Relaxed structures from a DFT study of a C vacancy near the interface of SiO2 on the polar faces of 4H-SiC

They can include metastable forms and reference structures, such as a clean host or a free molecule. Learned potentials proposed many of the starting structures, and made any amorphous part.

A periodic cell (C181H16O126Si240), relaxed in HSE06:
563
Lattice="10.6704 11.089 0 -11.524 11.089 0 -0.8096 0.6209 25.9901" pbc="T T T"
C 4.077 4.616 0.498
C 3.648 15.7 0.529
C 3.191 7.604 0.633
C 2.756 18.696 0.642
C 0.988 5.285 0.737
C -4.926 6.844 0.725
C 6.196 6.825 0.663
C -2.801 9.012 0.72
C 8.289 9.013 0.699
C -3.539 12.112 0.74
C 7.551 12.122 0.746
C -6.576 12.707 0.655
C 4.522 12.688 0.696
C 0.564 16.369 0.732
C 1.899 2.367 0.771
C -1.07 3.039 0.809
C -1.891 6.055 0.837
C -5.774 9.8 0.795
C 5.323 9.798 0.786
C -8.766 10.546 0.771
C 2.339 10.538 0.798
C -0.653 11.182 0.787
C 10.437 11.19 0.777
C 1.479 13.448 0.784
C -1.486 14.117 0.8
C -4.465 14.949 0.765
C 6.618 14.957 0.813
C -2.313 17.132 0.798
C -0.228 19.364 0.811
C 0.223 8.276 0.859
Si 2.769 5.835 1.174
Si -7.883 13.972 1.236
Si 2.342 16.922 1.187
Si 4.92 8.046 1.286
Si -6.207 8.07 1.347
Si -4.044 10.307 1.285
Si 7.05 10.313 1.272
Si 3.217 13.962 1.263
Si -5.76 16.19 1.27
Si 5.323 16.199 1.317
Si -3.642 18.383 1.328
Si 0.621 3.566 1.401
Si -2.345 4.305 1.416
Si -3.226 7.306 1.371
Si 1.945 8.803 1.398
Si -1.091 9.483 1.403
Si -7.049 11.028 1.37
Si 4.049 11 1.415
Si -10.053 11.738 1.391
Si 1.05 11.731 1.407
Si -4.908 13.242 1.351
Si 6.183 13.24 1.388
Si 0.2 14.649 1.4
Si -2.764 15.386 1.387
Si -0.632 17.655 1.438
Si 1.482 19.893 1.354
Si -1.529 20.574 1.38
Si -0.199 6.57 1.47
Si -1.873 12.434 1.512
Si 9.219 12.441 1.513
C 2.765 5.829 3.122
C 4.964 7.989 3.133
C 2.339 16.915 3.136
C -6.208 8.059 3.229
C -4.047 10.296 3.202
C 7.047 10.298 3.189
C -7.052 11.024 3.247
C -4.914 13.217 3.235
C -7.894 13.975 3.163
C 3.206 13.957 3.186
C -5.765 16.159 3.168
C 5.312 16.183 3.216
C -3.608 18.377 3.209
C 1.489 19.883 3.239
C 0.63 3.599 3.276
C -2.349 4.343 3.288
C -0.191 6.565 3.324
C -3.205 7.307 3.252
C 1.975 8.794 3.307
C -1.07 9.508 3.281
C 4.047 10.967 3.315
C -10.047 11.748 3.268
C 1.055 11.742 3.282
C -1.908 12.461 3.344
C 9.184 12.466 3.345
C 6.173 13.21 3.273
C 0.207 14.683 3.275
C -2.769 15.425 3.258
C -0.627 17.645 3.289
C -1.514 20.599 3.261
Si 2.352 4.118 3.823
Si 4.481 6.288 3.775
Si 6.644 8.54 3.788
Si -4.494 8.559 3.846
Si -6.199 14.452 3.833
Si 1.927 15.198 3.836
Si -4.066 16.662 3.837
Si 4.032 17.417 3.835
Si 0.218 1.888 3.929
Si -0.636 4.838 3.911
Si -3.649 5.583 3.87
Si 1.535 7.075 3.888
Si -1.497 7.796 3.907
Si 3.76 9.157 3.926
Si -7.482 9.297 3.871
Si 0.65 10.017 3.911
Si -2.356 10.737 3.912
Si 8.732 10.739 3.902
Si -5.341 11.502 3.865
Si 5.741 11.479 3.898
Si 2.766 12.235 3.888
Si -8.331 12.259 3.858
Si -0.208 12.974 3.934
Si -3.215 13.707 3.89
Si 7.876 13.705 3.909
Si 4.89 14.457 3.864
Si -1.065 15.921 3.892
Si 1.085 18.149 3.856
Si -1.92 18.878 3.88
Si 0.199 21.106 3.882
C 2.343 4.142 5.733
C 4.468 6.307 5.674
C -4.504 8.561 5.743
C 6.624 8.552 5.683
C -6.209 14.46 5.731
C 1.912 15.224 5.744
C -4.075 16.676 5.727
C 4.03 17.428 5.736
C 1.07 18.165 5.749
C 0.196 1.901 5.801
C -0.638 4.87 5.786
C -3.653 5.592 5.758
C 1.57 7.174 5.78
C -1.505 7.814 5.786
C -7.49 9.303 5.763
C 0.585 10.074 5.794
C -2.383 10.757 5.789
C 8.706 10.752 5.78
C 5.643 11.425 5.788
C -5.357 11.501 5.755
C -8.343 12.265 5.759
C 2.71 12.297 5.779
C -0.249 13.008 5.805
C -3.233 13.72 5.769
C 7.848 13.701 5.786
C 4.878 14.46 5.76
C -1.082 15.943 5.769
C -1.931 18.893 5.76
C 0.19 21.121 5.775
Si 4.872 8.076 6.146
Si -5.785 16.189 6.336
Si -3.65 18.406 6.339
Si 0.644 3.635 6.385
Si -2.369 4.358 6.381
Si 2.78 5.868 6.377
Si -0.18 6.621 6.386
Si -3.228 7.325 6.371
Si -6.211 8.065 6.375
Si -1.101 9.54 6.415
Si -4.088 10.276 6.401
Si 6.99 10.258 6.391
Si -7.064 11.028 6.39
Si -10.046 11.76 6.403
Si 1.018 11.793 6.421
Si -1.958 12.488 6.391
Si 9.144 12.479 6.389
Si -4.942 13.222 6.373
Si 6.116 13.187 6.394
Si -7.912 13.989 6.38
Si 3.175 13.995 6.404
Si 0.208 14.73 6.386
Si -2.795 15.447 6.364
Si 5.304 16.194 6.37
Si 2.336 16.938 6.388
Si -0.64 17.67 6.367
Si 1.479 19.89 6.389
Si -1.521 20.62 6.393
Si 1.945 8.997 6.483
Si 3.842 10.988 6.487
C 4.831 8.118 8.136
C -3.239 7.338 8.243
C -2.8 15.454 8.241
C -5.808 16.213 8.217
C 5.294 16.205 8.25
C -0.646 17.679 8.242
C -3.674 18.432 8.212
C 0.643 3.636 8.259
C -2.369 4.361 8.254
C 2.759 5.857 8.271
C -0.211 6.596 8.256
C -6.215 8.069 8.268
C -9.196 8.804 8.278
C 1.877 8.829 8.342
C -1.099 9.546 8.296
C -4.092 10.287 8.29
C 6.999 10.281 8.279
C -7.069 11.027 8.285
C -10.05 11.765 8.29
C 1.036 11.777 8.311
C -1.958 12.489 8.261
C 9.143 12.483 8.258
C -4.951 13.224 8.254
C 6.14 13.215 8.27
C -7.915 13.983 8.277
C 3.176 13.989 8.3
C 0.21 14.729 8.262
C 2.326 16.94 8.284
C -1.521 20.63 8.276
C 4.004 11.054 8.352
Si -1.06 3.109 8.849
Si -1.936 6.121 8.826
Si -1.492 14.204 8.849
Si 6.56 14.949 8.837
Si -4.541 14.959 8.822
Si -2.374 17.213 8.812
Si -5.392 17.952 8.818
Si 1.053 5.357 8.909
Si -4.937 6.836 8.892
Si -7.914 7.574 8.917
Si 3.174 7.59 8.892
Si 0.178 8.312 8.924
Si -2.811 9.054 8.91
Si -5.796 9.791 8.923
Si 5.285 9.799 8.899
Si -8.771 10.53 8.913
Si -11.767 11.271 8.904
Si -0.679 11.278 8.921
Si -3.66 12.016 8.917
Si 7.438 12.008 8.914
Si -6.648 12.749 8.934
Si -9.618 13.497 8.921
Si 1.472 13.506 8.938
Si -7.497 15.709 8.904
Si 3.599 15.709 8.926
Si 0.618 16.446 8.912
Si -0.236 19.397 8.896
Si -3.238 20.142 8.89
Si 2.308 10.548 8.969
Si 4.445 12.763 8.966
C -1.051 3.099 10.707
C -1.941 6.127 10.673
C -1.48 14.191 10.707
C -4.551 14.949 10.671
C 6.55 14.943 10.686
C -2.374 17.22 10.658
C -5.382 17.942 10.734
C 1.046 5.352 10.815
C -4.938 6.837 10.786
C -7.912 7.576 10.821
C 3.186 7.582 10.804
C 0.177 8.303 10.808
C -2.812 9.054 10.802
C -5.797 9.792 10.825
C 5.294 9.791 10.809
C -8.777 10.532 10.8
C 2.309 10.543 10.839
C -11.772 11.281 10.793
C -0.681 11.285 10.81
C -3.656 12.022 10.825
C 7.442 12.018 10.822
C -9.622 13.506 10.824
C 1.471 13.511 10.841
C -7.495 15.707 10.808
C 3.603 15.709 10.829
C 0.616 16.441 10.819
C -0.241 19.392 10.784
C -3.237 20.144 10.782
C -6.653 12.748 10.861
C 4.444 12.757 10.887
Si -2.371 4.361 11.091
Si -2.802 15.454 11.081
Si -1.518 1.431 11.449
Si -5.333 5.1 11.39
Si 2.759 5.856 11.44
Si -0.267 6.567 11.4
Si -3.222 7.306 11.388
Si 4.888 8.073 11.448
Si -9.209 8.807 11.415
Si 1.885 8.808 11.423
Si -1.097 9.552 11.405
Si -4.087 10.29 11.441
Si 7.007 10.286 11.427
Si -10.06 11.772 11.402
Si 1.029 11.781 11.427
Si -4.929 13.266 11.442
Si -5.765 16.2 11.36
Si -0.697 17.66 11.388
Si -3.66 18.4 11.359
Si -1.52 20.639 11.385
Si 0.598 3.629 11.452
Si -6.204 8.068 11.463
Si -7.084 11.007 11.476
Si 4.013 11.01 11.486
Si -1.949 12.526 11.458
Si 6.173 13.263 11.456
Si -7.931 14 11.491
Si 3.164 14.004 11.513
Si 0.165 14.722 11.461
Si 2.328 16.943 11.455
C -2.365 4.344 12.813
C -2.795 15.436 12.803
C -5.717 16.184 13.242
C -5.287 5.088 13.268
C 2.777 5.868 13.345
C -0.294 6.536 13.299
C -3.204 7.275 13.282
C -9.229 8.804 13.288
C 1.869 8.801 13.296
C -1.092 9.567 13.271
C -4.087 10.289 13.327
C 7.009 10.286 13.315
C -10.057 11.774 13.258
C 1.036 11.779 13.278
C -0.725 17.629 13.286
C -3.639 18.366 13.256
C -1.518 20.654 13.253
C -1.523 1.458 13.424
C 0.556 3.633 13.403
C -6.187 8.063 13.403
C 4.909 8.064 13.389
C -7.086 10.989 13.399
C 4.012 10.988 13.407
C -1.953 12.552 13.434
C -4.913 13.278 13.371
C 6.188 13.275 13.384
C 0.124 14.726 13.413
C 2.347 16.957 13.358
C -7.95 14.02 13.451
C 3.145 14.021 13.471
Si -0.911 4.798 13.842
Si -3.466 5.442 13.789
Si -1.51 7.82 13.846
Si -1.345 15.893 13.836
Si -3.899 16.537 13.771
Si -1.943 18.91 13.826
Si -2.748 2.887 13.872
Si -6.551 6.306 13.919
Si 4.547 6.308 13.905
Si 1.413 7.076 13.892
Si 6.652 8.533 13.942
Si -10.49 10.054 13.875
Si 0.608 10.053 13.888
Si -2.38 10.784 13.933
Si 8.718 10.78 13.918
Si -3.182 13.983 13.866
Si -6.184 14.517 13.942
Si 0.98 18.169 13.889
Si 0.216 1.88 13.986
Si 2.239 4.205 14.03
Si -4.442 8.533 13.958
Si -7.551 9.223 14.029
Si 3.548 9.222 14.029
Si -5.364 11.53 13.96
Si 5.736 11.525 13.964
Si -8.372 12.245 13.954
Si 2.725 12.245 13.968
Si -0.215 12.973 14.001
Si 4.915 14.512 13.962
Si 1.807 15.296 14.045
C -2.383 4.411 15.13
C -2.823 15.512 15.12
H 1.258 7.14 15.34
H 0.815 18.24 15.336
O -6.311 6.17 15.547
O 4.788 6.171 15.533
O -1.567 7.948 15.475
O -10.438 10.222 15.519
O 0.661 10.219 15.532
O 8.723 10.512 15.547
O -2.003 19.032 15.455
O 0.418 1.664 15.646
O 1.986 4.495 15.646
O -4.113 8.566 15.587
O 6.979 8.562 15.573
O -7.781 8.946 15.646
O 3.325 8.942 15.646
O -2.374 10.518 15.562
O -5.466 11.549 15.576
O 5.64 11.536 15.58
O -8.582 12.126 15.583
O 2.516 12.123 15.597
O -6.016 14.733 15.571
O 5.081 14.727 15.591
O -0.01 12.753 15.661
O 1.551 15.584 15.66
Si -2.619 9.006 16.124
Si -3.05 20.091 16.11
H -2.4 4.451 16.215
Si -10.005 11.639 16.211
Si 1.092 11.637 16.222
H -2.844 15.555 16.204
Si -6.345 16.014 16.502
Si 4.75 16.012 16.516
H -0.709 1.773 17.08
Si 2.394 5.142 17.082
O 2.437 6.756 17.082
Si 3.074 8.25 17.106
Si -8.03 8.254 17.107
Si -5.312 11.844 17.141
Si 5.79 11.838 17.144
H -1.134 12.855 17.088
Si 1.963 16.235 17.094
O 2.005 17.849 17.083
O -4.084 12.87 17.33
O 7.017 12.865 17.331
O -7.65 15.667 17.387
O 3.443 15.67 17.399
O -5.261 16.374 17.638
O -4.837 5.285 17.652
O -2.354 8.944 17.691
O -6.647 12.55 17.742
O 4.455 12.548 17.739
O -2.782 20.029 17.676
O -6.575 8.196 17.792
O 4.529 8.189 17.791
O -9.881 11.498 17.811
O 1.213 11.494 17.821
O -1.084 1.553 17.941
O -5.037 10.409 17.852
O 6.063 10.406 17.859
O -1.516 12.633 17.946
O -9.025 9.105 18.059
O 2.08 9.102 18.058
O 1.502 4.594 18.314
O 1.078 15.69 18.332
Si -2.923 13.247 18.387
Si 8.177 13.245 18.388
O -2.393 3.778 18.517
O -2.812 14.869 18.508
Si -5.529 9.077 18.634
Si 5.572 9.071 18.636
O -2.162 6.48 18.714
O -2.58 17.569 18.706
Si -2.719 7.988 18.935
Si -9.623 10.329 18.933
Si 1.474 10.319 18.935
Si -3.139 19.076 18.926
O -4.329 8.077 19.04
O -4.749 19.163 19.041
Si -6.981 13.312 19.135
Si 4.117 13.306 19.134
Si -5.234 5.04 19.245
Si -5.655 16.133 19.233
O -8.542 13.7 19.264
O 2.555 13.692 19.26
O -6.052 14.582 19.397
O 5.042 14.576 19.405
Si -2.416 5.073 19.49
Si -2.835 16.163 19.483
Si 1.877 3.717 19.638
Si 1.457 14.8 19.646
H -6.283 5.937 19.719
O 0.068 10.008 19.656
H -6.703 17.032 19.705
O -0.357 21.117 19.659
O 7.755 12.54 19.782
O -3.35 12.552 19.784
O -6.237 9.571 19.983
O 4.857 9.559 19.985
O -3.893 5.229 20.132
O -4.313 16.32 20.12
O 0.521 3.017 20.175
O -8.586 10.67 20.152
O 2.507 10.66 20.157
O 0.099 14.102 20.181
O -2.473 19.685 20.25
O -2.058 8.596 20.262
O -6.571 12.267 20.286
O 4.525 12.256 20.281
O -1.747 15.941 20.648
O -1.327 4.85 20.654
Si -7.04 10.778 20.667
Si 4.055 10.768 20.666
Si -1.007 9.684 20.815
Si -1.428 20.772 20.816
O 2.432 4.66 20.862
O 2.022 15.728 20.878
Si -0.517 3.597 21.287
O -1.843 10.977 21.309
O 9.25 10.966 21.321
Si 8.252 12.245 21.283
Si -2.843 12.252 21.281
Si -0.94 14.689 21.289
O -1.548 2.452 21.735
O -1.977 13.548 21.736
O 1.055 6.693 21.763
O 0.663 17.774 21.768
O -0.243 9.005 22.071
O -0.657 20.08 22.063
Si 1.657 5.241 22.168
O -6.573 10.687 22.217
O 4.522 10.683 22.215
O -4.164 12.02 22.21
O 6.926 12.023 22.208
Si 1.249 16.317 22.18
O 0.417 4.212 22.48
O -0.006 15.302 22.483
Si 0.201 7.63 22.767
Si -0.208 18.708 22.761
Si -5.457 11.515 23.069
Si 5.63 11.518 23.067
O -1.114 6.785 23.235
O -1.52 17.853 23.216
O 2.541 5.485 23.5
O 2.128 16.548 23.519
O -6.274 12.64 23.863
O 4.804 12.633 23.864
O 1.159 7.92 24.044
O 0.738 18.994 24.049
O -2.257 4.459 24.139
O -2.658 15.521 24.123
O -7.405 14.767 24.226
O -1.333 2.026 24.341
O -6.01 5.975 24.34
O -7.145 8.17 24.295
O -4.404 8.223 24.317
O 3.949 8.16 24.277
O -4.911 10.624 24.288
O 6.178 10.633 24.289
O -1.73 13.094 24.339
O 3.719 14.763 24.283
O -6.436 17.057 24.283
O -4.824 19.323 24.268
O -8.705 10.1 24.355
O 2.412 10.106 24.366
O -2.365 10.355 24.367
O -11.086 11.243 24.352
O 0.025 11.213 24.376
O -8.88 12.651 24.38
O 2.212 12.657 24.415
O -2.799 21.461 24.35
Si -1.491 5.871 24.504
Si -1.9 16.938 24.484
Si -7.833 16.246 24.596
Si 3.268 16.239 24.634
Si -5.765 7.496 24.849
Si 5.345 7.487 24.797
Si -8.642 8.546 24.783
Si 2.457 8.547 24.775
Si 7.33 9.66 24.833
Si -7.431 13.276 24.762
Si 3.67 13.265 24.797
Si -3.764 9.654 24.854
Si -9.586 11.307 24.921
Si 1.522 11.3 24.946
Si -1.441 11.603 24.917
Si 9.643 11.623 24.905
Si -2.29 3.116 25.076
Si -2.693 14.183 25.067
O -0.082 5.656 25.317
O -0.497 16.733 25.311
O -2.514 6.761 25.397
O -4.039 13.199 25.355
O 7.027 13.232 25.365
O -2.943 17.826 25.357
H 1.001 2.999 25.667
H -6.613 10.431 25.692
H 4.468 10.471 25.686
H 0.592 14.075 25.68
H -5.237 15.548 25.662
H 5.836 15.556 25.709
H -1.056 19.942 25.707
H -0.575 8.857 25.754
